Relaxed point defects in Mg5ZnN4 (Pmmn)

Each is one defect in a periodic cell, named by the atoms that it adds and removes. Nearby atoms may have rearranged, and its site needn't be the most stable one. Unless it was free, the lattice is the bulk crystal's, which may come from another functional.

One interstitial H atom (HMg40N32Zn8, charge +1), loosely relaxed in r2SCAN:
81
Lattice="0 0 10.2688 -6.7042 -7.0534 5.1344 6.7042 -7.0534 5.1344" pbc="T T T"
Mg -0.045 -0.423 1.248
N 0.011 -1.761 2.813
Mg 0.016 -3.879 3.848
Mg 3.306 -3.848 3.788
Mg -3.368 -3.877 3.851
Mg -1.664 -1.77 3.996
N 1.681 -7.037 5.137
N -1.682 -3.516 5.128
N 1.682 -3.533 5.138
N -5.052 -7.036 5.158
Zn 4.845 -5.287 5.853
Zn -1.693 -5.286 6.294
Mg 1.699 -5.285 6.265
Mg 3.356 -7.452 6.397
Mg -3.353 -7.398 6.425
Mg -0.018 -7.386 6.422
Mg -0.017 -3.185 6.424
Mg 0.017 -0.357 6.421
N 0.018 -5.286 7.443
N 3.447 -5.286 7.394
N -3.404 -5.287 7.457
N -3.337 -8.822 7.935
N 0.016 -8.807 7.944
N 3.374 -8.823 7.948
N 0.016 -1.759 7.943
Mg 0.042 -10.912 8.949
Mg 3.37 -6.708 8.947
Mg 3.37 -3.865 8.947
Mg -3.346 -6.696 8.988
Mg 0.043 -6.698 8.975
Mg -3.348 -3.876 8.988
Mg 0.042 -3.877 8.977
Zn -5.001 -8.823 9.113
Mg -1.662 -8.802 9.095
Zn 1.694 -8.803 9.107
Mg -1.662 -1.771 9.093
N -1.677 -10.542 10.219
N 5.07 -7.057 10.232
N 1.652 -10.59 10.293
N -1.643 -7.066 10.252
N -4.99 -7.046 10.286
N 1.717 -7.035 10.258
N -1.643 -3.508 10.251
N 1.716 -3.539 10.258
Mg 1.643 -12.34 11.386
Mg -5.006 -5.285 11.403
Zn -1.643 -5.288 11.417
Mg 1.72 -5.287 11.381
Mg -3.348 -10.178 11.535
Mg -0.045 -10.162 11.527
Mg 3.418 -7.401 11.525
Mg 3.349 -10.227 11.56
Mg -3.294 -7.375 11.567
Mg 0.033 -7.374 11.559
Mg 0.031 -3.204 11.562
N -3.331 -5.285 12.583
N 0.045 -5.282 12.574
N 3.381 -5.286 12.564
N -0.034 -12.331 12.656
H -1.052 -12.336 12.84
N -3.331 -8.802 13.082
N 0.01 -8.81 13.084
N 3.366 -8.801 13.068
Mg 0.082 -13.822 14.144
Mg 0.081 -10.85 14.149
Mg -3.37 -6.694 14.117
Mg 0.016 -6.69 14.112
Mg 3.305 -6.723 14.057
Zn -5.01 -8.824 14.241
Zn 1.703 -8.801 14.249
Mg -1.666 -8.801 14.265
N -1.636 -10.566 15.368
N 1.714 -10.576 15.423
N -1.682 -7.053 15.394
N 5.027 -7.084 15.352
Zn -1.639 -12.339 16.54
Mg 3.413 -10.252 16.703
Mg -3.289 -10.224 16.662
Mg 0.015 -10.214 16.695
N 0.032 -12.338 17.715
Mg 0.042 -13.767 19.215

One interstitial H atom (HMg40N32Zn8, charge -1), relaxed in r2SCAN:
81
Lattice="0 0 10.2688 -6.7042 -7.0534 5.1344 6.7042 -7.0534 5.1344" pbc="T T T"
Mg -0.024 -0.338 1.295
N -0.009 -1.753 2.817
Mg 3.332 -3.877 3.838
Mg -3.376 -3.939 3.9
Mg 0.007 -3.862 3.854
Zn 1.674 -1.766 3.98
N 1.684 -7.04 5.143
H -3.388 -5.287 5.056
N 1.684 -3.542 5.142
N -1.626 -3.44 5.149
Mg -4.963 -5.289 6.182
Zn -1.707 -5.29 6.245
Mg 1.677 -5.291 6.265
Mg -3.331 -7.398 6.435
Mg -0.006 -7.404 6.429
Mg 3.37 -7.404 6.414
Mg -0.005 -3.177 6.429
Mg -0.026 -0.364 6.418
N 0.008 -5.288 7.449
N 3.349 -5.291 7.446
N -3.357 -5.29 7.524
N -0.013 -8.813 7.947
N 3.356 -8.794 7.946
N -0.012 -1.766 7.947
N -3.347 -8.831 7.955
Mg 0.013 -10.911 8.984
Mg -3.371 -6.703 9.005
Mg 0.012 -6.701 8.977
Mg 3.328 -6.7 8.97
Mg -3.369 -3.876 9.004
Mg 0.014 -3.876 8.978
Mg 3.329 -3.879 8.968
Mg -1.677 -8.818 9.134
Zn 1.675 -8.812 9.116
Mg 5.023 -8.807 9.129
Zn 1.679 -1.766 9.115
N 5.027 -7.046 10.247
N -1.688 -10.574 10.251
N 1.617 -10.489 10.309
N -5.035 -7.055 10.29
N -1.666 -7.078 10.266
N 1.679 -7.026 10.277
N 1.68 -3.554 10.278
N -1.664 -3.501 10.267
Zn -1.672 -12.343 11.419
Zn -1.652 -5.29 11.411
Mg 1.676 -5.29 11.408
Mg -3.335 -10.23 11.546
Mg 3.371 -7.407 11.548
Mg -0.026 -10.24 11.564
Mg 3.374 -10.238 11.568
Mg -3.328 -7.382 11.596
Mg 0.001 -7.423 11.554
Mg 0.002 -3.156 11.555
N -3.348 -5.29 12.523
N 0.034 -12.342 12.561
N 0.015 -5.29 12.602
N 3.35 -5.291 12.586
N -3.348 -8.842 13.078
N -0.009 -8.824 13.087
N 3.357 -8.804 13.089
Mg 0.026 -13.754 14.103
Mg 0.027 -10.931 14.104
Mg 0.008 -6.719 14.122
Mg 3.332 -6.705 14.107
Zn 1.674 -8.815 14.248
Mg -3.373 -6.634 14.171
Mg -1.682 -8.825 14.263
Mg 5.029 -8.814 14.269
N -1.676 -10.587 15.381
N 1.67 -10.578 15.424
N -5.085 -7.142 15.443
N -1.627 -7.139 15.417
N 5.017 -7.058 15.385
Mg 1.666 -12.343 16.528
Zn -1.673 -12.343 16.556
Mg 3.377 -10.253 16.73
Mg -3.332 -10.228 16.682
Mg -0.025 -10.218 16.687
N 0.01 -12.342 17.733
Mg 0.015 -13.774 19.252

One interstitial Al atom (AlMg40N32Zn8, charge +3), relaxed in r2SCAN:
81
Lattice="0 0 10.2688 -6.7042 -7.0534 5.1344 6.7042 -7.0534 5.1344" pbc="T T T"
Mg -0.03 -0.376 1.276
N -0.048 -1.837 2.77
Mg -3.429 -3.899 3.753
Mg 0.029 -3.899 3.757
Mg 3.326 -3.886 3.843
Mg -1.693 -1.818 3.956
Zn 1.595 -1.832 3.956
N -5.035 -7.028 5.124
N 1.642 -7.029 5.125
N -1.697 -6.911 5.121
N -1.696 -3.672 5.124
N 1.642 -3.552 5.124
Al -1.696 -5.293 6.143
Mg -5.021 -5.29 6.238
Mg 1.625 -5.29 6.241
Mg -3.369 -7.523 6.307
Mg -0.02 -7.527 6.306
Zn 5.008 -5.29 6.279
Mg -0.018 -3.05 6.305
Mg 3.348 -7.426 6.411
Mg -0.037 -0.301 6.426
N -3.212 -5.291 7.386
N -0.183 -5.288 7.387
N 3.294 -5.292 7.443
N 3.362 -8.893 7.903
N -3.405 -8.81 7.917
N 0.012 -8.813 7.914
N 0.013 -1.764 7.912
Mg -3.645 -6.85 8.837
Mg 0.246 -6.847 8.834
Mg 0.247 -3.73 8.835
Zn -1.703 -5.29 8.87
Mg -0.02 -10.939 8.975
Mg 3.364 -6.711 8.97
Mg 3.364 -3.869 8.969
Mg -1.694 -1.793 9.049
Zn 1.717 -8.887 9.086
Mg -1.694 -8.784 9.051
N -1.695 -6.949 10.082
N -1.694 -3.629 10.079
N -1.696 -10.534 10.242
N -5.099 -7.063 10.239
N 1.703 -7.066 10.238
N 5.005 -7.116 10.249
N 1.704 -3.515 10.239
N 1.668 -10.606 10.257
Mg 1.676 -5.29 11.333
Mg 3.334 -10.108 11.44
Zn 5.001 -5.289 11.418
Mg -3.357 -10.208 11.544
Mg -0.032 -10.205 11.544
Mg -3.37 -7.374 11.467
Mg -0.019 -7.372 11.472
Mg -0.017 -3.208 11.473
Mg 3.348 -7.358 11.562
Zn -1.698 -5.29 11.56
N -3.411 -5.29 12.511
N 0.016 -5.29 12.514
N 0.02 -12.342 12.578
N 3.32 -5.291 12.563
N 3.299 -8.822 13.049
N -3.344 -8.742 13.037
N -0.048 -8.743 13.039
Mg 3.056 -10.782 13.969
Mg -3.431 -6.68 14.023
Mg 0.031 -6.681 14.025
Mg -0.06 -13.761 14.105
Mg -0.061 -10.92 14.104
Mg 3.327 -6.693 14.114
Mg -1.696 -8.764 14.223
Zn -4.987 -8.747 14.222
Zn 1.596 -8.749 14.224
N 1.604 -10.569 15.373
N -1.699 -10.516 15.385
N 5.009 -7.1 15.377
Mg 1.631 -12.343 16.468
Mg 3.334 -10.259 16.6
Mg -3.357 -10.273 16.698
Mg -0.039 -10.277 16.698
N -0.014 -12.343 17.694
Mg -0.019 -13.748 19.244

One interstitial Be atom (BeMg40N32Zn8, charge +2), loosely relaxed in r2SCAN:
81
Lattice="0 0 10.2688 -6.7042 -7.0534 5.1344 6.7042 -7.0534 5.1344" pbc="T T T"
Mg -0.002 -0.338 1.264
N -0.012 -1.757 2.799
Mg 0.027 -3.848 3.787
Mg 3.318 -3.847 3.787
Mg -3.344 -3.829 3.875
Mg -1.671 -1.765 4.003
Zn 1.674 -1.765 3.962
N -5.025 -6.974 5.117
N -1.615 -3.556 5.09
N 1.675 -3.575 5.111
N 1.677 -7.062 5.175
Zn -1.596 -5.377 6.246
Zn 4.952 -5.378 6.249
Mg 1.676 -5.319 6.29
Mg -3.341 -7.391 6.397
Mg 0.034 -3.201 6.389
Mg -0.008 -0.371 6.404
Mg -0.014 -7.46 6.459
Mg 3.372 -7.458 6.459
Mg -3.05 -3.317 6.485
N -3.301 -5.32 7.438
N 0.019 -5.311 7.454
N 3.337 -5.314 7.454
N -3.343 -8.812 7.932
N -0.053 -1.782 7.926
N 0.011 -8.86 7.994
N 3.341 -8.859 7.996
Mg 0.001 -3.858 8.949
Mg 3.349 -3.86 8.949
Mg -0.016 -10.884 9.007
Mg -3.362 -6.756 8.952
Mg 0.009 -6.684 8.996
Mg 3.336 -6.685 9
Mg -3.397 -3.999 9.036
Mg -1.681 -8.818 9.134
Zn 1.676 -8.774 9.168
N -1.738 -10.608 10.223
N -1.708 -3.513 10.23
N -1.692 -7.064 10.257
N 5.044 -7.064 10.258
N -5.027 -7.039 10.275
N 1.675 -7.043 10.324
N 1.676 -3.51 10.252
N 1.678 -10.316 10.683
Zn -1.698 -5.276 11.422
Mg 1.677 -5.266 11.394
Mg 1.676 -12.289 11.476
Mg -3.382 -10.255 11.521
Mg -3.34 -7.426 11.537
Mg -5.029 -5.311 11.455
Mg -0.028 -3.143 11.513
Mg -0.296 -10.369 11.615
Mg -0.073 -7.327 11.551
Mg 3.428 -7.325 11.552
Be 1.678 -9.188 12.144
N -0.047 -12.375 12.573
N 0 -5.304 12.567
N 3.356 -5.305 12.567
N -3.359 -5.247 12.618
N 0.211 -8.886 12.967
N 3.143 -8.885 12.967
N -3.297 -8.838 13.059
Mg 0.005 -13.806 14.09
Mg -3.335 -6.697 14.096
Mg 0.05 -11.052 14.168
Zn -5.026 -8.796 14.214
Mg -1.581 -8.834 14.208
Mg 4.938 -8.833 14.211
Mg 0.056 -6.611 14.158
Mg 3.299 -6.609 14.162
Zn 1.679 -8.841 14.566
N -1.639 -10.567 15.361
N 1.679 -10.63 15.446
N -1.631 -7.108 15.356
N 4.988 -7.107 15.358
Zn -1.652 -12.33 16.554
Mg -3.318 -10.198 16.644
Mg -0.022 -10.268 16.732
Mg 3.381 -10.268 16.735
N 0.008 -12.302 17.754
Mg -0.015 -13.749 19.233

One interstitial Cu atom (CuMg40N32Zn8, charge +1), loosely relaxed in r2SCAN:
81
Lattice="0 0 10.2688 -6.7042 -7.0534 5.1344 6.7042 -7.0534 5.1344" pbc="T T T"
Mg -0.003 -0.341 1.492
N -0.014 -1.991 2.739
Mg -3.325 -3.929 3.849
Mg 0.09 -3.856 3.784
Mg 3.204 -3.858 3.779
Mg -1.593 -1.746 3.961
N -1.679 -3.542 5.13
N -5.04 -7.096 5.189
N 1.657 -7.042 5.234
N 1.637 -3.633 5.218
Zn -1.676 -5.321 6.096
Zn 4.961 -5.287 6.098
Mg -0.028 -3.078 6.326
Mg -0.047 -0.315 6.27
Mg 1.656 -5.349 6.401
Mg -0.069 -7.478 6.469
Mg 3.388 -7.477 6.471
Mg -3.408 -7.479 6.566
N -3.405 -5.178 7.464
N -0.142 -5.501 7.597
N 3.434 -5.529 7.598
N -3.403 -9.072 7.852
N -0.003 -1.779 7.916
N -0.054 -8.91 7.957
N 3.367 -8.914 7.97
Cu -4.506 -6.119 8.816
Mg 5.323 -5.673 8.847
Zn -5.06 -8.589 8.94
Mg -1.94 -5.628 8.87
Mg 0.118 -3.883 8.886
Mg 3.248 -3.904 8.873
Mg -0.112 -10.962 8.964
Zn 1.655 -9.055 9.052
Mg -1.815 -8.772 9.07
Mg 0.21 -6.982 9.05
Mg 3.131 -6.984 9.051
Mg -1.661 -1.805 9.108
Zn 1.676 -1.763 9.114
N -1.688 -3.713 10.102
N 1.636 -10.652 10.247
N -1.773 -10.558 10.233
N 1.683 -3.635 10.201
N -5.021 -7.096 10.347
N -1.514 -7.072 10.268
N 4.885 -7.09 10.264
N 1.676 -7.208 10.395
Mg 1.63 -12.35 11.329
Mg -3.417 -10.073 11.436
Mg -3.269 -7.333 11.414
Mg 1.669 -5.37 11.385
Mg -5.028 -5.313 11.427
Mg -0.1 -10.238 11.529
Mg 3.327 -10.211 11.529
Mg 0.015 -3.242 11.456
Mg 0.028 -7.45 11.642
Mg 3.342 -7.432 11.643
Zn 4.987 -5.372 11.585
Zn -1.611 -5.345 11.597
N -0.058 -12.243 12.519
N 0.06 -5.367 12.627
N 3.299 -5.371 12.609
N -3.339 -5.328 12.596
N 0.023 -8.861 13.126
N -3.348 -8.823 13.059
N 3.324 -8.842 13.134
Mg 0.244 -10.809 14.045
Mg 3.165 -10.719 14.099
Mg -3.387 -6.793 14.108
Mg -1.675 -8.898 14.241
Mg -0.01 -6.685 14.19
Mg 3.335 -6.688 14.186
Zn 1.657 -8.693 14.343
N -1.642 -10.802 15.226
N -1.713 -7.145 15.429
N 5.028 -7.129 15.422
N 1.681 -10.534 15.496
Mg -3.335 -10.358 16.594
Mg -0.048 -10.32 16.679
Mg 3.415 -10.321 16.708
N -0.006 -12.384 17.73
Mg 0.024 -13.831 19.254

One interstitial Cu atom (CuMg40N32Zn8, charge +3, atomic moments summing to 1.6 μB), loosely relaxed in r2SCAN:
81
Lattice="0 0 10.2688 -6.7042 -7.0534 5.1344 6.7042 -7.0534 5.1344" pbc="T T T"
Mg 0.003 -0.351 1.262
N 0.016 -1.753 2.8
Mg 0.038 -3.859 3.815
Mg 3.33 -3.855 3.809
Mg -3.315 -3.844 3.866
Mg -1.629 -1.761 4.012
N -5.015 -6.997 5.123
N 1.686 -3.56 5.124
N -1.607 -3.535 5.108
N 1.694 -7.048 5.171
Zn -1.601 -5.348 6.262
Mg 1.689 -5.305 6.293
Zn 4.98 -5.35 6.261
Mg -3.324 -7.397 6.4
Mg -0.004 -7.41 6.445
Mg 0.043 -3.181 6.403
Mg 0.034 -0.35 6.403
Mg 3.388 -7.41 6.452
Mg -3.065 -3.298 6.496
N -3.31 -5.276 7.437
N 0.03 -5.322 7.467
N 3.352 -5.326 7.47
N -3.351 -8.81 7.931
N -0.026 -1.764 7.94
N -0.025 -8.808 7.973
N 3.396 -8.813 7.977
Mg -0.017 -10.895 9.004
Zn 1.683 -8.812 8.959
Mg -3.378 -6.713 8.954
Mg -0.017 -6.723 8.993
Mg 3.385 -6.724 9
Mg -3.376 -3.942 9.034
Mg 0.007 -3.886 8.964
Mg 3.375 -3.885 8.961
Zn -5.016 -8.813 9.108
Mg -1.705 -8.81 9.138
N -1.725 -10.586 10.243
N -1.722 -7.036 10.242
N 5.087 -7.044 10.247
N -1.684 -3.501 10.249
N -5.021 -7.018 10.268
N 1.691 -3.567 10.26
N 1.688 -10.436 10.393
N 1.676 -7.181 10.394
Zn -1.724 -5.228 11.398
Mg 1.685 -12.29 11.454
Mg -3.374 -10.228 11.533
Mg -3.364 -7.405 11.537
Mg 1.689 -5.319 11.452
Mg -0.004 -3.166 11.537
Mg -0.277 -10.337 11.64
Mg -0.242 -7.277 11.614
Mg 3.612 -7.283 11.625
Cu 1.687 -8.839 11.718
N -0.022 -12.32 12.574
N -0.019 -5.297 12.566
N 3.392 -5.304 12.572
N -3.354 -5.248 12.607
N 0.105 -8.795 13.049
N -3.299 -8.82 13.076
N 3.288 -8.823 13.053
Mg 0.033 -13.773 14.086
Mg -3.332 -6.687 14.098
Mg 0.065 -11.005 14.178
Zn -5.014 -8.813 14.213
Mg 0.064 -6.637 14.156
Mg 3.33 -6.628 14.171
Mg -1.627 -8.814 14.273
Mg 5.012 -8.814 14.278
Zn 1.693 -8.816 14.475
N -1.635 -10.556 15.379
N 1.694 -10.582 15.446
N -1.638 -7.071 15.374
N 5.023 -7.072 15.381
Zn -1.609 -12.288 16.538
Mg 1.686 -12.328 16.567
Mg -3.319 -10.213 16.664
Mg -0.004 -10.222 16.728
Mg 3.386 -10.224 16.727
N 0.026 -12.295 17.743
Mg 0.005 -13.738 19.23

One interstitial Cu atom (CuMg40N32Zn8, charge +2, atomic moments summing to 0.8 μB), relaxed in r2SCAN:
81
Lattice="0 0 10.2688 -6.7042 -7.0534 5.1344 6.7042 -7.0534 5.1344" pbc="T T T"
Mg 0.023 -0.4 1.46
N 0.016 -2.009 2.742
Mg -3.296 -3.923 3.83
Mg 0.12 -3.86 3.799
Mg 3.217 -3.859 3.797
Mg -1.573 -1.743 3.956
N -1.663 -3.538 5.135
N -5.038 -7.119 5.188
N 1.669 -7.035 5.241
N 1.669 -3.621 5.237
Mg -5.036 -5.309 6.113
Zn -1.651 -5.316 6.078
Zn 4.98 -5.311 6.077
Mg -0.008 -3.083 6.344
Mg -0.054 -0.306 6.279
Mg 1.671 -5.344 6.409
Mg -0.064 -7.479 6.47
Mg 3.405 -7.482 6.471
Mg -3.392 -7.458 6.589
N -3.468 -5.227 7.501
N -0.153 -5.502 7.591
N 3.496 -5.509 7.592
N -3.382 -9.062 7.872
N -0.007 -1.762 7.91
N -0.049 -8.915 7.963
N 3.385 -8.917 7.965
Cu -5.041 -5.997 8.687
Zn -5.033 -8.601 8.933
Mg -1.999 -5.676 8.861
Mg 5.341 -5.677 8.863
Mg 0.102 -3.901 8.897
Mg 3.239 -3.904 8.892
Mg -0.076 -10.975 8.964
Zn 1.668 -9.045 9.04
Mg 0.203 -6.978 9.047
Mg 3.139 -6.983 9.045
Mg -1.792 -8.792 9.088
Mg -1.662 -1.817 9.107
Zn 1.67 -1.78 9.104
N -1.711 -3.737 10.085
N 1.667 -10.647 10.236
N 1.674 -3.634 10.209
N -1.708 -10.586 10.271
N -1.543 -7.085 10.268
N 4.889 -7.089 10.268
N -5.026 -7.03 10.253
N 1.673 -7.21 10.39
Mg -3.295 -7.347 11.418
Mg 1.673 -5.374 11.384
Mg -5.03 -5.291 11.436
Mg -0.012 -10.21 11.527
Mg 3.348 -10.211 11.527
Mg -3.363 -10.118 11.474
Mg -0.003 -3.288 11.471
Mg 0.012 -7.435 11.645
Mg 3.337 -7.435 11.644
Zn -1.626 -5.359 11.592
Zn 4.98 -5.366 11.595
N 0.104 -12.281 12.635
N 0.054 -5.36 12.62
N 3.297 -5.359 12.617
N -3.349 -5.341 12.587
N -3.36 -8.806 13.046
N 0.014 -8.844 13.135
N 3.322 -8.845 13.136
Mg 0.201 -10.723 14.088
Mg 3.137 -10.724 14.089
Mg -3.4 -6.791 14.107
Mg -1.703 -8.87 14.242
Mg -0.007 -6.683 14.188
Mg 3.342 -6.685 14.186
Zn 1.669 -8.678 14.345
N -1.649 -10.793 15.217
N -1.716 -7.131 15.432
N 5.051 -7.129 15.43
N 1.671 -10.535 15.502
Mg -3.346 -10.348 16.605
Mg -0.069 -10.313 16.69
Mg 3.418 -10.314 16.691
N -0.002 -12.394 17.723
Mg 0.031 -13.845 19.241

One interstitial C atom (CMg40N32Zn8, charge +2), loosely relaxed in r2SCAN:
81
Lattice="0 0 10.2688 -6.7042 -7.0534 5.1344 6.7042 -7.0534 5.1344" pbc="T T T"
Mg -0.181 -0.285 1.399
N -0.044 -1.768 2.82
Mg 0.095 -3.87 3.807
Mg 3.319 -3.89 3.798
Mg -1.747 -1.851 3.968
Zn 1.655 -1.752 3.984
C -4.233 -6.341 4.684
N -1.728 -3.712 4.984
N -5.163 -6.97 5.123
N 1.674 -3.557 5.121
N 1.806 -7.099 5.187
N -1.418 -7.039 5.162
Mg 1.729 -5.303 6.272
Zn 4.991 -5.252 6.281
Zn -1.566 -5.252 6.419
Mg 0.038 -3.184 6.407
Mg -0.065 -0.356 6.393
Mg 0.173 -7.452 6.454
Mg -2.917 -7.378 6.549
Mg 3.404 -7.409 6.479
N -3.286 -5.405 7.496
N 3.373 -5.375 7.462
N 0.088 -5.271 7.491
N -3.371 -8.824 7.943
N -0.033 -1.719 7.93
N 3.26 -8.856 7.973
N -0.053 -8.826 7.976
Zn 1.708 -1.946 8.791
Mg 2.969 -10.881 8.881
Mg -3.344 -3.921 8.942
Mg 3.404 -3.915 8.934
Mg -0.058 -10.905 8.989
Mg -0.055 -6.698 9.003
Mg 3.279 -6.73 9.015
Mg 0.018 -3.916 9.003
Mg -3.449 -6.752 9.081
Mg -1.692 -1.801 9.116
Mg -1.72 -8.818 9.159
Zn 1.582 -8.744 9.184
N -1.711 -10.59 10.238
N -1.671 -3.51 10.219
N -5.086 -7.079 10.331
N -1.732 -7.089 10.293
N 4.963 -7.131 10.28
N 1.599 -7.021 10.319
N 1.634 -3.505 10.284
N 1.589 -10.574 10.356
Zn -1.701 -5.273 11.227
Mg 1.579 -5.284 11.446
Zn 4.965 -5.287 11.423
Mg -3.346 -10.215 11.476
Mg 3.428 -10.178 11.458
Mg -0.066 -3.07 11.505
Mg -0.095 -10.165 11.552
Mg -0.1 -7.4 11.596
Mg 3.291 -7.384 11.594
Mg 1.684 -12.182 11.681
Mg -3.387 -7.343 11.789
N -3.329 -5.187 12.481
N -0.042 -12.414 12.62
N 3.28 -5.341 12.598
N -0.147 -5.408 12.696
N -3.3 -8.993 13.043
N 3.382 -8.872 13.048
N 0.003 -8.828 13.115
Mg -2.036 -5.66 14.012
Mg -0.042 -10.915 14.118
Mg 0.295 -6.86 14.137
Mg -0.059 -13.782 14.173
Zn 1.741 -8.927 14.229
Mg 3.365 -6.718 14.155
Mg -1.714 -8.747 14.278
N -1.707 -10.565 15.41
N 1.658 -10.622 15.378
N 5.044 -7.095 15.395
Mg 1.647 -12.339 16.512
Mg -3.399 -10.197 16.649
Mg -0.061 -10.246 16.701
Mg 3.351 -10.233 16.655
N -0.022 -12.311 17.721
Mg -0.208 -13.752 19.14

One interstitial C atom (CMg40N32Zn8, charge +4), loosely relaxed in r2SCAN:
81
Lattice="0 0 10.2688 -6.7042 -7.0534 5.1344 6.7042 -7.0534 5.1344" pbc="T T T"
Mg -0.021 -0.412 1.328
N -0.021 -1.867 2.858
Mg 0.351 -3.847 3.683
Mg 3.404 -3.813 3.792
N 5.03 -7.059 5.148
N -1.669 -6.965 5.09
N 1.787 -3.593 5.097
N -1.659 -2.95 5.859
Mg 1.755 -5.365 6.231
Zn 5.028 -5.32 6.311
Mg -3.296 -7.377 6.403
Mg -0.042 -7.382 6.402
Mg 0.338 -3.244 6.416
Mg -0.048 -0.235 6.365
Mg 3.38 -7.468 6.472
Zn -1.668 -5.268 6.502
C -1.668 -2.208 7.029
N -3.421 -5.288 7.406
N 0.08 -5.282 7.416
N 3.362 -5.331 7.439
N -0.47 -1.853 7.659
N -3.345 -8.79 7.923
N -0.018 -8.79 7.926
N 3.352 -8.937 7.986
Mg 2.938 -10.917 8.775
Mg -0.076 -10.868 8.929
Mg 3.354 -3.906 8.944
Mg -3.393 -6.719 8.96
Mg 0.025 -6.721 8.958
Mg 3.346 -6.673 8.982
Mg -3.328 -3.957 8.97
Mg -0.013 -3.973 8.996
Zn -4.998 -8.755 9.093
Mg -1.683 -8.772 9.126
Zn 1.636 -8.753 9.102
Mg 5.015 -8.816 9.193
N -1.682 -10.565 10.23
N 1.558 -10.649 10.228
N -1.68 -7.045 10.243
N 5.022 -6.983 10.21
N -1.671 -3.548 10.223
N 1.642 -3.535 10.24
N -5.051 -7.047 10.268
N 1.687 -7.046 10.275
Mg 1.598 -12.419 11.369
Zn -1.675 -5.348 11.427
Mg 1.675 -5.283 11.378
Mg -3.274 -10.262 11.531
Mg -0.075 -10.264 11.529
Mg 3.046 -10.316 11.515
Mg -3.366 -7.421 11.537
Mg 0.005 -7.426 11.534
Mg 3.396 -7.296 11.508
Mg -0.065 -3.227 11.543
N -3.37 -5.287 12.536
N -0.008 -12.38 12.57
N 0.011 -5.267 12.552
N 3.353 -5.28 12.561
N 3.823 -8.93 12.79
N -3.414 -8.84 13.075
N 0.059 -8.838 13.069
Mg -0.013 -13.736 14.105
Mg -0.002 -10.963 14.076
Mg -3.354 -6.642 14.084
Mg 0.01 -6.641 14.08
Mg -1.672 -8.793 14.226
Mg 3.38 -6.544 14.177
Zn -4.846 -8.824 14.486
Zn 1.5 -8.821 14.473
Mg 5.031 -8.799 14.496
N 1.718 -10.584 15.36
N -1.674 -10.525 15.362
N -5.063 -7.078 15.377
N 1.719 -7.08 15.376
Zn -1.677 -12.278 16.498
Mg 1.671 -12.335 16.49
Mg 3.428 -10.28 16.658
Mg -3.328 -10.199 16.664
Mg -0.017 -10.199 16.664
N 0.005 -12.327 17.692
Mg -0.019 -13.606 19.304

One interstitial C atom (CMg40N32Zn8, atomic moments summing to 1.2 μB), relaxed in r2SCAN:
81
Lattice="0 0 10.2688 -6.7042 -7.0534 5.1344 6.7042 -7.0534 5.1344" pbc="T T T"
Mg -0.037 -0.381 1.328
N -0.008 -1.766 2.851
Mg -3.229 -3.857 3.78
Mg 0.042 -3.838 3.848
Mg 3.301 -3.832 3.851
N -1.685 -7.025 5.148
N 5.056 -7.012 5.147
N -1.642 -3.499 5.13
N 1.682 -7.021 5.164
N 1.675 -3.522 5.157
N -5.015 -7.141 5.273
Zn -1.655 -5.287 6.299
Mg 1.68 -5.276 6.278
Zn 5.015 -5.282 6.304
Mg -0.008 -7.381 6.443
Mg 3.376 -7.378 6.438
Mg -5.02 -5.34 6.433
Mg 0.024 -3.152 6.423
Mg -3.296 -7.44 6.461
Mg -0.039 -0.304 6.493
N 0.016 -5.267 7.461
N 3.344 -5.263 7.463
N -3.314 -5.239 7.506
N -0.027 -8.825 7.949
N 3.372 -8.815 7.95
N -3.346 -8.818 7.986
N 0.01 -1.777 7.958
Mg -0.168 -10.906 8.887
Mg -3.366 -6.66 9.025
Mg -0.001 -6.624 9.01
Mg 3.349 -6.633 9.005
Mg -3.362 -3.834 9.021
Mg 0.025 -3.826 8.974
Mg 3.33 -3.83 8.98
Zn -5.029 -8.772 9.147
Zn 1.672 -8.693 9.059
Mg -1.685 -8.768 9.164
Mg 5.034 -8.777 9.161
N 1.633 -11.422 9.753
N -1.714 -10.544 10.269
N -5.028 -7.019 10.306
N -1.66 -7.042 10.275
N 1.676 -6.969 10.271
N 5.01 -7.047 10.274
N -1.664 -3.474 10.269
N 1.679 -3.527 10.289
C 1.689 -10.275 10.461
Zn -1.648 -5.267 11.414
Mg 1.678 -5.252 11.415
Zn 5.003 -5.265 11.401
Mg -3.372 -10.201 11.562
Mg -3.312 -7.358 11.617
Mg 0.018 -7.382 11.567
Mg 3.34 -7.379 11.566
Mg -0.001 -3.163 11.569
Mg -0.185 -10.178 11.654
Mg 3.554 -10.173 11.667
N -0.024 -12.302 12.638
N -3.315 -5.301 12.557
N 0.017 -5.256 12.601
N 3.343 -5.248 12.601
N -3.357 -8.815 13.097
N -0.025 -8.752 13.134
N 3.39 -8.741 13.139
Mg 0.025 -10.89 14.147
Mg 0.003 -6.675 14.124
Mg 3.361 -6.67 14.122
Mg 0.006 -13.718 14.164
Mg -3.442 -6.602 14.198
Zn -5.028 -8.795 14.288
Mg -1.706 -8.764 14.289
Zn 1.683 -8.771 14.258
Mg 5.077 -8.752 14.294
N 1.683 -10.563 15.43
N -1.678 -10.53 15.397
Mg 1.678 -12.323 16.566
Mg -3.34 -10.219 16.704
Mg -0.007 -10.201 16.67
Mg 3.373 -10.2 16.682
N -0.038 -12.356 17.677
Mg 0.124 -13.61 19.35
